Relaxed point defects in Zr8O3N (C2/m)

Each is one defect in a periodic cell, named by the atoms that it adds and removes. Nearby atoms may have rearranged, and its site needn't be the most stable one. Unless it was free, the lattice is the bulk crystal's, which may come from another functional.

One N vacancy (N3O12Zr32), relaxed in r2SCAN:
47
Lattice="-5.1802 6.5766 5.6898 5.1802 6.5766 -5.6898 -5.1944 -6.5766 -5.6884" pbc="T T T"
O -0.004 1.634 -8.522
Zr -1.326 -0.007 -7.554
Zr -1.33 3.288 -7.6
Zr -3.866 -1.616 -6.65
Zr -3.887 1.677 -6.634
Zr -3.887 4.9 -6.634
Zr 1.307 4.96 -6.616
O -0.007 3.288 -5.689
Zr -1.317 -1.625 -4.753
Zr -1.321 1.617 -4.762
Zr -1.321 4.96 -4.762
Zr -3.86 -3.288 -3.771
Zr -3.862 -0.007 -3.797
Zr -3.868 3.288 -3.823
Zr 1.316 3.288 -3.778
Zr -3.862 6.584 -3.797
Zr 1.312 6.584 -3.825
O -0.01 1.634 -2.856
O -0.01 4.942 -2.856
O -0.005 8.229 -2.853
O -5.185 -1.634 -2.832
O -5.189 1.653 -2.835
O -5.189 4.924 -2.835
Zr -6.506 0.007 -1.864
Zr -1.332 0.007 -1.891
Zr -6.543 3.288 -1.887
Zr -1.335 3.288 -1.918
Zr -1.332 6.569 -1.891
Zr -1.326 9.865 -1.866
Zr -9.046 1.616 -0.961
Zr -3.877 1.625 -0.935
Zr -3.877 4.951 -0.935
Zr -3.874 8.194 -0.926
N -5.187 0.012 0.001
O -5.187 3.288 0.001
N -5.187 6.564 0.001
O 0 6.593 0
N 0 9.865 0
O 0 13.137 0
Zr -6.497 1.625 0.937
Zr -1.307 8.254 0.946
Zr -1.307 11.476 0.946
Zr -1.329 1.616 0.962
Zr -1.329 4.96 0.962
Zr -3.832 3.288 1.889
Zr -3.868 6.57 1.865
O -5.185 4.924 2.837
